Relaxed structures: P63/mmc BN(0001) on F-43m AlSb(111)A

12 cells of BN(0001) on 4 of AlSb(111)A, with [01-10] along [10-1]; the film is strained by +0.6% and +0.6% in the plane and +0.6% along its normal. The learned potential PET-MAD placed the film on the substrate, for up to three pairs of terminations. DFT then relaxed up to 6 Å on each side of the interface, with the rest of the substrate held and the rest of the film rigid, and the same atoms of each slab alone.

The interface (28 Al, 72 B, 72 N and 28 Sb atoms), relaxed in r2SCAN+rVV10:
200
Lattice="8.7189 0 0 -4.3594 7.5508 0 0 0 56" pbc="T T F"
Al 0.002 5.039 6.666
Sb 4.36 2.517 7.402
Sb 0.002 2.628 7.776
Sb -2.088 6.24 7.779
Sb 2.092 6.245 7.776
Al 0.003 0.008 8.334
Al 4.361 0.185 8.657
Al 2.34 3.688 8.652
Al 6.38 3.685 8.652
Sb 0.001 0 11.109
Sb 4.36 0.008 11.306
Sb 2.188 3.77 11.302
Sb 6.532 3.77 11.302
Al 2.18 1.258 12.128
Al 6.539 1.258 12.128
Al 0 5.034 12.128
Al 4.359 5.034 12.128
Sb 2.18 1.258 14.798
Sb 6.539 1.258 14.798
Sb 0 5.034 14.798
Sb 4.359 5.034 14.798
Al 0 2.517 15.688
Al 4.359 2.517 15.688
Al -2.18 6.292 15.688
Al 2.18 6.292 15.688
Sb 0 2.517 18.358
Sb 4.359 2.517 18.358
Sb -2.18 6.292 18.358
Sb 2.18 6.292 18.358
Al 0 0 19.247
Al 4.359 0 19.247
Al -2.18 3.775 19.247
Al 2.18 3.775 19.247
Sb 0 0 21.917
Sb 4.359 0 21.917
Sb -2.18 3.775 21.917
Sb 2.18 3.775 21.917
Al 2.18 1.258 22.807
Al 6.539 1.258 22.807
Al 0 5.034 22.807
Al 4.359 5.034 22.807
Sb 2.158 1.247 25.469
Sb 6.549 1.242 25.471
Sb -0.012 5.032 25.486
Sb 4.35 5.042 25.469
Al 4.354 2.509 26.308
Al -0.007 2.514 26.42
Al -2.196 6.291 26.425
Al 2.171 6.284 26.422
Sb 4.361 2.489 29.027
Sb -0.007 2.189 29.109
Sb 2.441 6.421 29.114
Sb -2.508 6.456 29.115
Al 2.016 3.842 29.158
Al -2.028 3.869 29.153
Al -0.026 7.329 29.154
N 2.162 1.185 32.65
B 3.613 1.187 32.644
N 6.522 1.184 32.648
B 1.434 2.441 32.65
B 5.794 2.44 32.642
B -0.741 3.7 32.648
N 2.162 3.702 32.616
B 3.619 3.703 32.643
N 6.522 3.702 32.617
N -0.018 4.96 32.642
B 1.435 4.964 32.648
N 4.342 4.961 32.65
B -0.747 6.217 32.648
N -0.018 7.477 32.616
B 1.439 7.476 32.649
B 7.976 1.184 32.66
N -0.017 2.444 32.685
N 4.342 2.443 32.667
B 5.794 4.963 32.651
N -2.197 6.219 32.686
N 2.162 6.218 32.685
B 3.616 6.221 32.661
B -2.925 7.477 32.661
N 4.342 7.478 32.667
B 2.144 1.17 35.945
N 3.597 1.171 35.944
B 6.503 1.17 35.946
N 7.957 1.171 35.947
B -0.036 2.429 35.945
N 1.417 2.429 35.945
B 4.324 2.429 35.943
N 5.777 2.429 35.944
N -0.763 3.688 35.944
B 2.143 3.687 35.945
N 3.596 3.687 35.944
B 6.503 3.688 35.946
B -0.036 4.946 35.945
N 1.417 4.946 35.944
B 4.323 4.946 35.945
N 5.777 4.946 35.945
B -2.216 6.205 35.945
N -0.762 6.204 35.945
B 2.144 6.205 35.945
N 3.597 6.204 35.947
N -2.943 7.463 35.947
B -0.036 7.463 35.946
N 1.417 7.463 35.945
B 4.323 7.463 35.947
N 2.136 1.157 39.242
B 3.59 1.157 39.242
N 6.496 1.157 39.242
B 7.949 1.157 39.242
N -0.043 2.416 39.242
B 1.41 2.416 39.242
N 4.316 2.416 39.242
B 5.769 2.416 39.242
B -0.77 3.674 39.242
N 2.136 3.674 39.242
B 3.59 3.674 39.242
N 6.496 3.674 39.242
N -0.043 4.933 39.242
B 1.41 4.933 39.242
N 4.316 4.933 39.242
B 5.769 4.933 39.242
N -2.223 6.191 39.242
B -0.77 6.191 39.242
N 2.136 6.191 39.242
B 3.59 6.191 39.242
B -2.95 7.45 39.242
N -0.043 7.45 39.242
B 1.41 7.45 39.242
N 4.316 7.45 39.242
B 2.136 1.157 42.496
N 3.59 1.157 42.496
B 6.496 1.157 42.496
N 7.949 1.157 42.496
B -0.043 2.416 42.496
N 1.41 2.416 42.496
B 4.316 2.416 42.496
N 5.769 2.416 42.496
N -0.77 3.674 42.496
B 2.136 3.674 42.496
N 3.59 3.674 42.496
B 6.496 3.674 42.496
B -0.043 4.933 42.496
N 1.41 4.933 42.496
B 4.316 4.933 42.496
N 5.769 4.933 42.496
B -2.223 6.191 42.496
N -0.77 6.191 42.496
B 2.136 6.191 42.496
N 3.59 6.191 42.496
N -2.95 7.45 42.496
B -0.043 7.45 42.496
N 1.41 7.45 42.496
B 4.316 7.45 42.496
N 2.136 1.141 45.885
B 3.59 1.141 45.885
N 6.496 1.141 45.885
B 7.949 1.141 45.885
N -0.043 2.4 45.885
B 1.41 2.399 45.885
N 4.316 2.4 45.885
B 5.77 2.399 45.885
B -0.77 3.658 45.885
N 2.136 3.658 45.885
B 3.59 3.658 45.885
N 6.496 3.658 45.885
N -0.044 4.917 45.885
B 1.41 4.916 45.885
N 4.316 4.917 45.885
B 5.77 4.916 45.885
N -2.223 6.175 45.885
B -0.77 6.175 45.885
N 2.136 6.175 45.885
B 3.59 6.175 45.885
B -2.949 7.433 45.885
N -0.044 7.434 45.885
B 1.41 7.433 45.885
N 4.316 7.434 45.885
B 2.148 1.154 49.213
N 3.601 1.154 49.214
B 6.507 1.154 49.213
N 7.96 1.154 49.214
B -0.032 2.412 49.213
N 1.421 2.412 49.214
B 4.327 2.412 49.213
N 5.78 2.412 49.214
N -0.759 3.671 49.214
B 2.148 3.671 49.213
N 3.601 3.671 49.214
B 6.507 3.671 49.213
B -0.032 4.929 49.213
N 1.421 4.929 49.214
B 4.327 4.929 49.213
N 5.78 4.929 49.214
B -2.212 6.188 49.213
N -0.759 6.188 49.214
B 2.148 6.188 49.213
N 3.601 6.188 49.214
N -2.938 7.446 49.214
B -0.032 7.446 49.213
N 1.421 7.446 49.214
B 4.327 7.446 49.213

The strained slab of P63/mmc BN(0001) alone (72 B and 72 N atoms), relaxed in r2SCAN+rVV10:
144
Lattice="8.7189 0 0 -4.3594 7.5508 0 0 0 30.24" pbc="T T F"
N 2.157 1.152 6.772
B 3.611 1.152 6.772
N 6.517 1.153 6.772
B 7.97 1.152 6.772
N -0.023 2.411 6.772
B 1.431 2.411 6.772
N 4.337 2.411 6.772
B 5.79 2.411 6.772
B -0.748 3.669 6.772
N 2.158 3.669 6.772
B 3.611 3.669 6.772
N 6.517 3.669 6.772
N -0.022 4.928 6.772
B 1.431 4.928 6.771
N 4.337 4.927 6.772
B 5.791 4.928 6.772
N -2.202 6.186 6.772
B -0.748 6.186 6.772
N 2.158 6.186 6.772
B 3.611 6.186 6.771
B -2.928 7.444 6.772
N -0.022 7.445 6.772
B 1.431 7.445 6.772
N 4.337 7.445 6.772
B 2.146 1.158 10.117
N 3.599 1.157 10.117
B 6.505 1.157 10.117
N 7.958 1.157 10.117
B -0.035 2.416 10.117
N 1.419 2.416 10.117
B 4.325 2.416 10.117
N 5.778 2.416 10.117
N -0.761 3.674 10.117
B 2.145 3.675 10.118
N 3.598 3.674 10.117
B 6.505 3.674 10.118
B -0.035 4.933 10.117
N 1.419 4.933 10.117
B 4.325 4.933 10.118
N 5.779 4.933 10.117
B -2.214 6.192 10.117
N -0.761 6.192 10.117
B 2.146 6.191 10.117
N 3.599 6.191 10.117
N 1.419 7.449 10.117
B 4.325 7.45 10.117
N -2.94 7.45 10.117
B -0.034 7.45 10.117
N 2.144 1.162 13.496
B 3.597 1.162 13.496
N 6.504 1.162 13.496
B 7.957 1.162 13.496
N -0.036 2.42 13.496
B 1.418 2.42 13.496
N 4.324 2.42 13.496
B 5.777 2.42 13.496
B -0.762 3.679 13.496
N 2.144 3.679 13.496
B 3.597 3.679 13.496
N 6.504 3.679 13.496
N -0.036 4.937 13.496
B 1.418 4.937 13.496
N 4.324 4.937 13.496
B 5.777 4.937 13.496
N -2.215 6.196 13.496
B -0.762 6.196 13.496
N 2.144 6.196 13.496
B 3.597 6.196 13.496
B -2.942 7.454 13.496
N -0.036 7.454 13.496
B 1.418 7.454 13.496
N 4.324 7.454 13.496
B 2.144 1.162 16.75
N 3.597 1.162 16.75
B 6.504 1.162 16.75
N 7.957 1.162 16.75
B -0.036 2.42 16.75
N 1.418 2.42 16.75
B 4.324 2.42 16.75
N 5.777 2.42 16.75
N -0.762 3.679 16.75
B 2.144 3.679 16.75
N 3.597 3.679 16.75
B 6.504 3.679 16.75
B -0.036 4.937 16.75
N 1.418 4.937 16.75
B 4.324 4.937 16.75
N 5.777 4.937 16.75
B -2.215 6.196 16.75
N -0.762 6.196 16.75
B 2.144 6.196 16.75
N 3.597 6.196 16.75
N -2.942 7.454 16.75
B -0.036 7.454 16.75
N 1.418 7.454 16.75
B 4.324 7.454 16.75
N 2.144 1.145 20.139
B 3.597 1.145 20.14
N 6.503 1.145 20.139
B 7.957 1.145 20.14
N -0.036 2.404 20.139
B 1.418 2.403 20.14
N 4.324 2.404 20.139
B 5.777 2.403 20.14
B -0.762 3.662 20.14
N 2.144 3.662 20.139
B 3.597 3.662 20.14
N 6.503 3.662 20.139
N -0.036 4.921 20.139
B 1.418 4.92 20.14
N 4.324 4.921 20.139
B 5.777 4.92 20.14
N -2.216 6.179 20.139
B -0.762 6.179 20.14
N 2.144 6.179 20.139
B 3.597 6.179 20.14
B -2.942 7.437 20.14
N -0.036 7.438 20.139
B 1.418 7.437 20.14
N 4.323 7.438 20.139
B 2.155 1.158 23.468
N 3.608 1.158 23.469
B 6.515 1.158 23.468
N 7.968 1.158 23.469
B -0.025 2.416 23.468
N 1.429 2.416 23.469
B 4.335 2.416 23.468
N 5.788 2.416 23.469
N -0.751 3.675 23.469
B 2.155 3.675 23.468
N 3.608 3.675 23.469
B 6.515 3.675 23.468
B -0.025 4.933 23.468
N 1.429 4.933 23.469
B 4.335 4.933 23.468
N 5.788 4.933 23.469
B -2.204 6.192 23.468
N -0.751 6.192 23.469
B 2.155 6.192 23.468
N 3.608 6.192 23.469
N -2.931 7.45 23.469
B -0.025 7.45 23.468
N 1.428 7.45 23.469
B 4.335 7.45 23.468

The interface (28 Al, 72 B, 72 N and 28 Sb atoms), relaxed in r2SCAN+rVV10:
200
Lattice="8.7189 0 0 -4.3594 7.5508 0 0 0 57.6" pbc="T T F"
Sb 4.359 2.458 6.574
Sb -2.126 6.327 6.579
Sb 2.126 6.329 6.582
Al 4.357 0.007 7.742
Al 2.756 4.11 7.814
Al 5.966 4.109 7.816
Al 4.362 6.901 7.815
Sb 0.003 0.021 10.404
Sb 4.361 0.006 10.422
Sb -2.167 3.775 10.405
Sb 2.175 3.778 10.405
Al 2.193 1.262 11.292
Al 6.529 1.259 11.291
Al 4.364 5.043 11.302
Al 0.002 5.053 11.291
Sb 2.18 1.258 13.971
Sb 6.539 1.258 13.971
Sb 0 5.034 13.971
Sb 4.359 5.034 13.971
Al 0 2.517 14.861
Al 4.359 2.517 14.861
Al -2.18 6.292 14.861
Al 2.18 6.292 14.861
Sb 0 2.517 17.53
Sb 4.359 2.517 17.53
Sb -2.18 6.292 17.53
Sb 2.18 6.292 17.53
Al 0 0 18.42
Al 4.359 0 18.42
Al -2.18 3.775 18.42
Al 2.18 3.775 18.42
Sb 0 0 21.09
Sb 4.359 0 21.09
Sb -2.18 3.775 21.09
Sb 2.18 3.775 21.09
Al 2.18 1.258 21.979
Al 6.539 1.258 21.979
Al 0 5.034 21.979
Al 4.359 5.034 21.979
Sb 2.18 1.258 24.649
Sb 6.539 1.258 24.649
Sb 0 5.034 24.649
Sb 4.359 5.034 24.649
Al 2.165 6.301 25.442
Al 4.358 2.504 25.451
Al -2.171 6.298 25.456
Al -0.003 2.518 25.802
Sb 4.353 2.545 28.094
Sb -2.214 6.281 28.098
Sb 2.233 6.263 28.079
Al 0.014 7.536 28.262
Sb -0.01 2.525 28.769
Al 2.411 3.905 29.324
Al 6.286 3.92 29.319
Al 4.362 7.286 29.325
Sb 4.356 5.036 31.006
N 4.145 0.223 34.33
B 5.599 0.222 34.341
N 1.965 1.481 34.336
B 3.419 1.482 34.344
N 6.324 1.482 34.338
B 7.778 1.48 34.342
N -0.215 2.739 34.33
B 1.24 2.741 34.342
B -0.942 3.998 34.346
N -0.215 5.257 34.338
B -0.943 6.515 34.343
B 1.238 0.222 34.355
N 8.504 0.222 34.36
N 4.145 2.741 34.368
B 5.598 2.741 34.36
N 1.966 3.999 34.364
B 3.42 4.001 34.402
N 6.325 3.999 34.373
B 1.239 5.256 34.355
B 5.596 5.256 34.403
N -2.396 6.514 34.364
N 1.966 6.515 34.359
B 3.42 6.513 34.398
N 4.145 5.258 34.466
N 1.223 0.248 37.649
B 4.13 0.248 37.647
N 5.583 0.248 37.647
B 1.95 1.506 37.648
N 3.403 1.506 37.648
B 6.309 1.507 37.648
N 7.762 1.507 37.647
B -0.229 2.765 37.648
N 1.224 2.765 37.647
N 5.582 2.765 37.65
N -0.956 4.023 37.648
B -0.23 5.282 37.648
N 1.223 5.282 37.649
N -0.957 6.54 37.648
B 8.489 0.248 37.651
B 4.129 2.765 37.651
B 1.95 4.024 37.651
N 3.403 4.023 37.654
B 6.31 4.024 37.652
B 4.13 5.282 37.655
N 5.583 5.281 37.655
B -2.41 6.54 37.652
B 1.951 6.54 37.651
N 3.404 6.54 37.654
B 1.216 0.243 40.947
N 4.122 0.243 40.947
B 5.575 0.243 40.947
N 8.481 0.243 40.947
N 1.942 1.502 40.947
B 3.395 1.502 40.947
N 6.302 1.502 40.947
B 7.755 1.502 40.947
N -0.237 2.76 40.947
B 1.216 2.76 40.947
N 4.122 2.76 40.947
B 5.575 2.76 40.947
B -0.964 4.019 40.947
N 1.942 4.019 40.947
B 3.395 4.019 40.947
N 6.302 4.019 40.947
N -0.238 5.277 40.947
B 1.216 5.277 40.947
N 4.122 5.277 40.947
B 5.575 5.277 40.947
N -2.417 6.536 40.947
B -0.964 6.536 40.947
N 1.942 6.536 40.947
B 3.395 6.536 40.947
N 1.216 0.243 44.201
B 4.122 0.243 44.201
N 5.575 0.243 44.201
B 8.481 0.243 44.201
B 1.942 1.502 44.201
N 3.395 1.502 44.201
B 6.302 1.502 44.201
N 7.755 1.502 44.201
B -0.237 2.76 44.201
N 1.216 2.76 44.201
B 4.122 2.76 44.201
N 5.575 2.76 44.201
N -0.964 4.019 44.201
B 1.942 4.019 44.201
N 3.395 4.019 44.201
B 6.302 4.019 44.201
B -0.238 5.277 44.201
N 1.216 5.277 44.201
B 4.122 5.277 44.201
N 5.575 5.277 44.201
B -2.417 6.536 44.201
N -0.964 6.536 44.201
B 1.942 6.536 44.201
N 3.395 6.536 44.201
B 1.216 0.227 47.59
N 4.122 0.227 47.59
B 5.575 0.227 47.59
N 8.481 0.227 47.59
N 1.942 1.486 47.59
B 3.396 1.485 47.59
N 6.301 1.486 47.59
B 7.755 1.485 47.59
N -0.238 2.744 47.59
B 1.216 2.744 47.59
N 4.122 2.744 47.59
B 5.575 2.744 47.59
B -0.964 4.002 47.59
N 1.942 4.003 47.59
B 3.396 4.002 47.59
N 6.301 4.003 47.59
N -0.238 5.261 47.59
B 1.216 5.261 47.59
N 4.122 5.261 47.59
B 5.575 5.261 47.59
N -2.417 6.52 47.59
B -0.964 6.519 47.59
N 1.942 6.52 47.59
B 3.396 6.519 47.59
N 1.227 0.24 50.919
B 4.133 0.24 50.918
N 5.586 0.24 50.919
B 8.492 0.24 50.918
B 1.953 1.498 50.918
N 3.406 1.498 50.919
B 6.313 1.498 50.918
N 7.766 1.498 50.919
B -0.226 2.757 50.918
N 1.227 2.757 50.919
B 4.133 2.757 50.918
N 5.586 2.757 50.919
N -0.953 4.015 50.919
B 1.953 4.015 50.918
N 3.406 4.015 50.919
B 6.313 4.015 50.918
B -0.226 5.274 50.918
N 1.227 5.274 50.919
B 4.133 5.274 50.918
N 5.586 5.274 50.919
B -2.406 6.532 50.918
N -0.953 6.532 50.919
B 1.953 6.532 50.918
N 3.406 6.532 50.919
